Relaxed structures: I-43m Pd16S7(110) on P-6m2 MoP(10-11)

2 cells of Pd16S7(110) on 8 of MoP(10-11), with [001] along [11-2-3]; the film is strained by +1.2% and −4.7% in the plane and +2.1% along its normal. The learned potential PET-MAD placed the film on the substrate, for up to three pairs of terminations. DFT then relaxed up to 6 Å on each side of the interface, with the rest of the substrate held and the rest of the film rigid, and the same atoms of each slab alone.

The interface (48 Mo, 48 P, 64 Pd and 28 S atoms), relaxed in r2SCAN+rVV10:
188
Lattice="-3.2292 8.4695 0 -11.3023 -4.2347 0 0 0 38.4" pbc="T T F"
P -11.305 -3.061 7.22
P -12.919 1.174 7.22
P -9.69 1.174 7.22
P -6.461 1.174 7.22
P -3.232 1.174 7.22
P -11.305 5.409 7.22
P -8.075 5.409 7.22
P -4.846 5.409 7.22
Mo -11.304 -0.617 7.73
Mo -8.075 -0.617 7.73
Mo -4.846 -0.617 7.73
Mo -12.919 3.618 7.73
Mo -9.69 3.618 7.73
Mo -6.46 3.618 7.73
Mo -3.231 3.618 7.73
Mo -4.846 7.853 7.73
P -9.691 -1.264 9.36
P -6.461 -1.264 9.36
P -11.305 2.971 9.36
P -8.076 2.971 9.36
P -4.847 2.971 9.36
P -1.618 2.971 9.36
P -6.461 7.205 9.36
P -3.232 7.205 9.36
Mo -11.304 -3.096 9.721
Mo -12.919 1.138 9.721
Mo -9.69 1.138 9.721
Mo -6.46 1.138 9.721
Mo -3.231 1.138 9.721
Mo -11.304 5.373 9.721
Mo -8.075 5.373 9.721
Mo -4.846 5.373 9.721
P -11.305 0.536 11.453
P -8.076 0.536 11.453
P -4.847 0.536 11.453
P -1.617 0.536 11.453
P -12.92 4.771 11.453
P -9.69 4.771 11.453
P -6.461 4.771 11.453
P -3.232 4.771 11.453
Mo -9.689 -1.276 11.81
Mo -6.46 -1.276 11.81
Mo -11.303 2.959 11.81
Mo -8.074 2.959 11.81
Mo -4.845 2.959 11.81
Mo -1.616 2.959 11.81
Mo -6.46 7.194 11.81
Mo -3.23 7.194 11.81
P -3.233 2.367 13.542
P -11.296 -1.863 13.565
P -8.076 -1.854 13.584
P -12.913 2.367 13.562
P -9.69 2.371 13.574
P -6.459 2.374 13.554
P -8.075 6.604 13.567
P -4.843 6.605 13.557
Mo -11.293 0.559 13.906
Mo -8.073 0.563 13.913
Mo -4.852 0.558 13.893
Mo -1.619 0.558 13.886
Mo -12.909 4.797 13.894
Mo -9.694 4.797 13.906
Mo -6.462 4.798 13.891
Mo -3.233 4.791 13.889
P -3.233 -0.043 15.625
P -8.074 4.179 15.635
P -4.844 4.218 15.635
P -1.624 4.202 15.635
P -3.232 8.446 15.616
P -6.45 -0.056 15.659
P -9.675 -0.013 15.709
P -11.303 4.218 15.655
Mo -11.266 -1.823 16.01
Mo -8.088 -1.83 16.045
Mo -12.911 2.402 15.996
Mo -9.691 2.383 16.018
Mo -6.422 2.385 15.972
Mo -3.275 2.372 15.962
Mo -8.059 6.612 15.999
Mo -4.868 6.623 15.988
P -1.647 1.844 17.644
P -3.243 6.019 17.746
P -7.961 1.758 17.8
P -6.47 5.929 17.843
P -9.715 -2.407 17.93
P -11.325 1.778 17.864
P -4.783 1.757 17.881
P -9.676 5.997 17.919
Mo -3.191 -0.087 18.02
Mo -6.37 -0.025 18.017
Mo -0.115 -0.004 17.995
Mo -8.069 4.147 17.987
Mo -11.303 4.23 18.036
Mo -4.82 4.197 18.015
Mo -1.694 4.205 18.017
Mo -9.644 0.048 18.189
Pd -6.25 2.398 19.623
Pd -7.943 6.506 19.608
S -1.628 -0.607 19.866
Pd -1.948 1.732 19.855
Pd -9.775 -3.635 19.982
Pd -9.842 3.294 20.005
Pd -2.755 6.546 19.967
Pd -11.694 0.862 20.086
Pd -7.365 -2.436 20.155
Pd -3.428 3.933 20.226
S -9.038 1.039 20.361
Pd -5.536 5.771 20.661
Pd -9.853 -0.986 20.932
Pd -6.99 0.216 20.901
S -4.847 -0.401 21.262
S -6.591 3.867 21.313
S -11.014 -2.775 21.74
Pd -4.128 1.661 21.815
S -12.77 1.922 21.893
Pd -8.558 4.807 21.907
Pd -11.522 3.816 22.127
Pd -1.441 2.823 22.24
Pd -1.838 0.014 22.276
Pd -9.184 2.1 22.494
S -7.292 -2.647 22.603
S -3.482 3.674 22.655
Pd -6.538 2.23 22.933
Pd -3.851 5.976 22.877
Pd -7.059 6.846 22.89
Pd -11.27 0.589 23.099
Pd -8.247 -0.462 23.16
Pd -13.872 4.256 23.386
Pd -6.034 -1.894 24.566
S -2.067 0.539 24.583
S -6.571 0.611 24.593
Pd -4.309 0.619 24.558
Pd -4.696 3.409 24.622
Pd -7.636 4.276 24.593
S -5.933 5.762 24.565
Pd -8.591 -2.938 24.675
Pd -11.777 -2.133 24.73
S -10.068 -0.652 24.66
Pd -11.489 2.785 24.745
S -9.262 2.762 24.656
Pd -2.105 4.344 24.707
S -13.743 2.546 24.868
Pd -8.181 -0.446 26.156
Pd -6.465 2.229 26.247
Pd -13.73 4.346 26.247
Pd -4.144 5.906 26.156
Pd -11.209 0.509 26.272
Pd -7.172 6.862 26.272
S -3.221 3.591 26.677
S -10.486 5.708 26.677
Pd -1.836 -0.033 26.843
Pd -9.102 2.085 26.843
Pd -4.054 1.535 27.339
Pd -1.228 2.6 27.333
Pd -11.32 3.652 27.339
Pd -8.494 4.718 27.333
S -10.534 -2.589 27.915
S -4.944 -0.479 27.945
S -12.209 1.638 27.945
S -6.497 3.763 27.915
Pd -9.722 -0.525 28.39
Pd -6.932 0.523 28.384
Pd -5.686 5.827 28.39
Pd -2.895 6.875 28.384
Pd -7.532 -2.068 28.947
Pd -3.496 4.284 28.947
S -1.632 -0.596 29.087
S -8.898 1.522 29.087
Pd -12.197 0.036 29.597
Pd -2.533 1.773 29.585
Pd -5.448 2.57 29.578
Pd -9.799 3.89 29.585
Pd -12.714 4.687 29.578
Pd -8.16 6.388 29.597
Pd -3.107 -0.672 30.893
Pd -0.475 0.308 30.899
Pd -10.373 1.445 30.893
Pd -7.741 2.426 30.899
Pd -10.038 -1.313 30.964
Pd -6.169 0.136 30.959
Pd -13.435 2.254 30.959
Pd -6.001 5.039 30.964
S -7.799 -1.405 31.127
S -3.762 4.947 31.127
S -12.289 -1.632 31.212
S -4.261 1.382 31.189
S -11.526 3.5 31.189
S -8.253 4.72 31.212

The strained slab of I-43m Pd16S7(110) alone (64 Pd and 28 S atoms), relaxed in r2SCAN+rVV10:
92
Lattice="-3.2292 8.4695 0 -11.3023 -4.2347 0 0 0 25.6" pbc="T T F"
Pd -11.362 1.876 6.954
Pd -9.682 3.938 7.335
Pd -2.564 1.606 7.354
Pd -5.102 2.689 7.449
Pd -12.32 4.739 7.395
Pd -7.79 5.913 7.446
S -1.563 -0.431 7.499
S -9.017 1.723 7.498
Pd -6.98 0.757 8.135
Pd -7.171 -1.989 8.198
Pd -9.626 -0.425 8.234
Pd -2.984 4.273 8.205
Pd -5.303 5.894 8.232
Pd -2.817 7.087 8.196
S -5.151 -0.581 8.443
S -6.541 4.028 8.469
S -10.425 -2.467 8.674
S -12.449 1.464 8.814
Pd -1.165 2.491 9.445
Pd -4.16 1.283 9.499
Pd -11.409 3.467 9.567
Pd -8.492 4.605 9.702
Pd -1.798 -0.136 9.815
Pd -9.112 1.983 9.833
S -3.209 3.272 10.233
Pd -6.512 2.439 10.292
S -10.503 5.518 10.255
Pd -7.227 6.896 10.272
Pd -11.222 0.438 10.439
Pd -13.738 4.475 10.424
Pd -8.117 -0.558 10.52
Pd -4.001 5.768 10.585
S -6.583 0.722 11.907
Pd -6.061 -1.967 12.029
S -2.082 0.507 12.03
S -9.317 2.645 12.044
S -13.841 2.747 12.011
S -6.04 5.76 11.962
Pd -8.677 -2.959 12.123
Pd -11.736 -2.193 12.104
S -10.034 -0.687 12.06
Pd -4.335 0.597 12.09
Pd -11.574 2.712 12.12
Pd -4.672 3.381 12.069
Pd -2.041 4.288 12.095
Pd -7.662 4.186 12.165
Pd -8.182 -0.462 13.561
Pd -4.145 5.891 13.561
Pd -11.21 0.494 13.677
Pd -6.466 2.214 13.652
Pd -13.731 4.331 13.652
Pd -7.173 6.846 13.677
S -3.222 3.575 14.082
S -10.488 5.693 14.082
Pd -1.837 -0.048 14.248
Pd -9.103 2.069 14.248
Pd -4.056 1.519 14.744
Pd -1.229 2.585 14.738
Pd -11.321 3.637 14.744
Pd -8.495 4.703 14.738
S -10.535 -2.604 15.32
S -6.498 3.748 15.32
S -4.945 -0.494 15.351
S -12.21 1.623 15.351
Pd -9.723 -0.54 15.796
Pd -6.933 0.507 15.789
Pd -5.687 5.812 15.796
Pd -2.896 6.86 15.789
Pd -7.533 -2.083 16.352
Pd -3.497 4.269 16.352
S -1.633 -0.611 16.492
S -8.899 1.507 16.492
Pd -12.198 0.021 17.002
Pd -2.534 1.758 16.99
Pd -5.449 2.555 16.984
Pd -9.8 3.875 16.99
Pd -12.715 4.672 16.984
Pd -8.162 6.373 17.002
Pd -3.108 -0.687 18.298
Pd -0.476 0.293 18.304
Pd -10.374 1.43 18.298
Pd -7.742 2.41 18.304
Pd -10.039 -1.329 18.369
Pd -6.17 0.121 18.364
Pd -13.436 2.239 18.364
Pd -6.002 5.024 18.369
S -7.8 -1.42 18.532
S -3.763 4.932 18.532
S -4.262 1.367 18.594
S -0.988 2.587 18.617
S -11.527 3.484 18.594
S -8.254 4.705 18.617

The interface (48 Mo, 48 P, 64 Pd and 28 S atoms), relaxed in r2SCAN+rVV10:
188
Lattice="-3.2292 8.4695 0 -11.3023 -4.2347 0 0 0 38.4" pbc="T T F"
P -11.305 -3.061 7.147
P -12.919 1.174 7.147
P -9.69 1.174 7.147
P -6.461 1.174 7.147
P -3.232 1.174 7.147
P -11.305 5.409 7.147
P -8.075 5.409 7.147
P -4.846 5.409 7.147
Mo -11.304 -0.617 7.657
Mo -8.075 -0.617 7.657
Mo -4.846 -0.617 7.657
Mo -12.919 3.618 7.657
Mo -9.69 3.618 7.657
Mo -6.46 3.618 7.657
Mo -3.231 3.618 7.657
Mo -4.846 7.853 7.657
P -9.691 -1.264 9.287
P -6.461 -1.264 9.287
P -11.305 2.971 9.287
P -8.076 2.971 9.287
P -4.847 2.971 9.287
P -1.618 2.971 9.287
P -6.461 7.205 9.287
P -3.232 7.205 9.287
Mo -11.304 -3.096 9.648
Mo -12.919 1.138 9.648
Mo -9.69 1.138 9.648
Mo -6.46 1.138 9.648
Mo -3.231 1.138 9.648
Mo -11.304 5.373 9.648
Mo -8.075 5.373 9.648
Mo -4.846 5.373 9.648
P -11.305 0.536 11.38
P -8.076 0.536 11.38
P -4.847 0.536 11.38
P -1.617 0.536 11.38
P -12.92 4.771 11.38
P -9.69 4.771 11.38
P -6.461 4.771 11.38
P -3.232 4.771 11.38
Mo -9.689 -1.276 11.737
Mo -6.46 -1.276 11.737
Mo -11.303 2.959 11.737
Mo -8.074 2.959 11.737
Mo -4.845 2.959 11.737
Mo -1.616 2.959 11.737
Mo -6.46 7.194 11.737
Mo -3.23 7.194 11.737
P -11.306 -1.87 13.477
P -8.071 -1.872 13.467
P -12.923 2.378 13.484
P -9.677 2.369 13.483
P -6.456 2.371 13.504
P -3.229 2.361 13.492
P -8.07 6.608 13.502
P -4.847 6.607 13.499
Mo -11.302 0.561 13.809
Mo -8.062 0.558 13.812
Mo -4.845 0.556 13.844
Mo -1.615 0.551 13.841
Mo -12.927 4.798 13.82
Mo -9.68 4.795 13.821
Mo -6.462 4.798 13.848
Mo -3.239 4.791 13.813
P -9.68 -0.017 15.515
P -11.304 4.207 15.541
P -1.618 4.206 15.504
P -6.463 -0.026 15.588
P -3.219 -0.031 15.615
P -8.081 4.194 15.611
P -4.842 4.179 15.564
P -3.23 8.437 15.618
Mo -11.276 -1.861 15.913
Mo -8.054 -1.844 15.888
Mo -12.927 2.405 15.914
Mo -9.729 2.396 15.899
Mo -3.217 2.374 15.942
Mo -6.466 2.38 15.96
Mo -8.064 6.625 15.963
Mo -4.85 6.612 15.954
P -9.571 -2.431 17.677
P -6.455 -2.41 17.733
P -8.191 1.773 17.682
P -1.519 1.771 17.721
P -3.226 5.996 17.681
P -4.849 1.696 17.761
P -11.408 1.752 17.83
Mo -1.683 4.158 17.844
P -6.455 6.042 17.78
Mo -9.809 -0.013 17.868
Mo -11.223 4.187 17.924
Mo -6.586 -0.031 18.032
Mo -4.813 4.125 17.96
Mo -3.144 -0.013 18.061
Mo -14.341 4.214 18.119
Mo -8.096 4.194 18.083
S -9.807 3.426 19.844
Pd -7.555 6.536 19.819
S -6.329 3.847 19.865
Pd -11.571 -0.031 20.048
Pd -12.305 2.771 20.015
Pd -10.217 5.747 20.003
S -10.643 -2.377 20.087
Pd -4.949 0.782 20.127
Pd -3.042 3.595 20.102
Pd -8.813 -0.823 20.176
S -7.256 0.799 20.19
S -2.703 1.045 20.197
Pd -4.854 5.65 20.17
S -3.273 7.284 20.219
Pd -9.877 1.603 21.431
Pd -8.121 4.222 21.487
Pd -9.178 -3.345 21.601
Pd -2.674 -0.699 21.671
Pd -1.043 1.963 21.659
Pd -5.171 3.003 21.694
S -5.848 -2.102 22.099
S -1.796 4.286 22.113
Pd -7.298 1.501 22.39
Pd -3.235 7.886 22.414
Pd -7.872 -1.144 22.778
Pd -5.049 -0.05 22.787
Pd -12.262 2.103 22.752
Pd -3.809 5.225 22.783
S -9.824 -0.018 23.127
S -11.372 4.092 23.321
S -5.785 6.165 23.287
S -4.152 1.927 23.392
Pd -10.646 -2.084 23.783
Pd -9.401 3.117 23.835
Pd -2.152 1.013 23.931
Pd -6.652 4.153 23.851
Pd -1.581 3.673 24.344
Pd -8.855 5.771 24.342
S -0.137 0.109 24.599
S -7.453 2.118 24.593
Pd -3.524 -1.097 24.942
Pd -10.79 1.02 24.942
Pd -8.267 -2.82 24.967
Pd -4.23 3.532 24.967
Pd -6.557 -0.14 25.055
Pd -2.52 6.212 25.055
Pd -10.422 -1.205 26.526
Pd -8.677 1.394 26.535
Pd -2.994 1.58 26.519
Pd -6.052 2.381 26.543
S -1.366 3.121 26.546
Pd -10.26 3.698 26.519
Pd -13.318 4.498 26.543
Pd -6.385 5.148 26.526
S -8.632 5.239 26.546
Pd -4.64 7.746 26.535
S -8.162 -1.23 26.634
S -4.649 0.043 26.625
S -11.915 2.161 26.625
S -4.126 5.122 26.634
Pd -6.602 -0.043 28.072
Pd -2.565 6.31 28.072
Pd -8.274 -2.927 28.265
Pd -3.451 -1.14 28.274
Pd -10.716 0.977 28.274
Pd -4.237 3.425 28.265
S -0.24 0.146 28.401
S -7.506 2.264 28.401
Pd -1.635 3.809 28.715
Pd -8.9 5.926 28.715
Pd -10.727 -2.049 29.077
Pd -2.204 1.143 29.074
Pd -9.47 3.26 29.074
Pd -6.691 4.303 29.077
S -4.17 1.929 30.049
S -11.435 4.046 30.049
S -9.762 -0.176 30.065
S -5.726 6.176 30.065
Pd -7.741 -1.108 30.372
Pd -5.062 -0.1 30.373
Pd -12.328 2.018 30.373
Pd -3.705 5.244 30.372
Pd -7.248 1.586 30.563
Pd -3.211 7.938 30.563
S -1.765 4.154 31.022
S -9.031 6.271 31.022
Pd -9.437 -2.967 31.224
Pd -2.56 -0.383 31.235
Pd -9.826 1.735 31.235
Pd -5.4 3.386 31.224
Pd -0.941 2.001 31.297
Pd -8.207 4.118 31.297

The strained slab of I-43m Pd16S7(110) alone (64 Pd and 28 S atoms), relaxed in r2SCAN+rVV10:
92
Lattice="-3.2292 8.4695 0 -11.3023 -4.2347 0 0 0 25.6" pbc="T T F"
S -10.501 -2.071 7.139
S -2.418 0.964 7.128
S -9.684 3.081 7.128
S -6.465 4.281 7.139
S -6.893 0.603 7.246
S -2.856 6.955 7.247
Pd -8.643 -0.783 7.352
Pd -4.663 0.71 7.35
Pd -11.929 2.828 7.35
Pd -4.606 5.569 7.352
Pd -11.607 -0.013 7.476
Pd -2.956 3.231 7.481
Pd -10.222 5.348 7.481
Pd -7.571 6.339 7.476
Pd -9.331 -3.244 8.765
Pd -2.501 -0.689 8.755
Pd -9.767 1.429 8.755
Pd -0.9 1.801 8.782
Pd -5.294 3.108 8.765
Pd -8.166 3.918 8.782
S -1.776 4.122 9.259
S -9.042 6.24 9.259
Pd -7.178 1.339 9.428
Pd -3.141 7.691 9.428
Pd -7.802 -1.224 9.925
Pd -4.989 -0.162 9.924
Pd -12.255 1.956 9.924
Pd -3.765 5.128 9.925
S -9.76 -0.182 10.418
S -4.225 1.914 10.445
S -11.491 4.032 10.445
S -5.724 6.17 10.418
Pd -10.643 -2.205 11.015
Pd -2.23 0.94 11.019
Pd -9.496 3.057 11.019
Pd -6.606 4.147 11.015
Pd -1.578 3.554 11.485
Pd -8.843 5.671 11.485
S -0.209 -0.029 11.652
S -7.474 2.089 11.652
Pd -8.265 -2.91 12.118
Pd -3.522 -1.187 12.094
Pd -10.787 0.93 12.094
Pd -4.228 3.442 12.118
Pd -6.554 -0.23 12.207
Pd -2.518 6.122 12.207
Pd -10.42 -1.295 13.678
Pd -8.675 1.304 13.686
Pd -2.992 1.49 13.671
Pd -6.05 2.291 13.694
S -1.364 3.031 13.697
Pd -10.258 3.607 13.671
Pd -13.316 4.408 13.694
S -8.629 5.149 13.697
Pd -6.383 5.057 13.678
Pd -4.638 7.656 13.686
S -8.16 -1.32 13.786
S -4.647 -0.047 13.776
S -11.913 2.07 13.776
S -4.124 5.032 13.786
Pd -6.599 -0.133 15.223
Pd -2.563 6.219 15.223
Pd -8.272 -3.017 15.416
Pd -3.449 -1.23 15.426
Pd -10.714 0.887 15.426
Pd -4.235 3.335 15.416
S -0.238 0.056 15.552
S -7.504 2.173 15.552
Pd -1.633 3.719 15.866
Pd -8.898 5.836 15.866
Pd -10.725 -2.139 16.228
Pd -2.202 1.052 16.225
Pd -9.467 3.17 16.225
Pd -6.689 4.213 16.228
S -9.76 -0.266 17.217
S -4.167 1.838 17.2
S -11.433 3.956 17.2
S -5.724 6.086 17.217
Pd -7.739 -1.198 17.524
Pd -5.06 -0.19 17.524
Pd -12.326 1.927 17.524
Pd -3.703 5.154 17.524
Pd -7.246 1.496 17.714
Pd -3.209 7.848 17.714
S -1.763 4.064 18.173
S -9.029 6.181 18.173
Pd -9.435 -3.057 18.375
Pd -2.558 -0.473 18.387
Pd -9.824 1.645 18.387
Pd -0.939 1.911 18.448
Pd -5.398 3.295 18.375
Pd -8.205 4.028 18.448
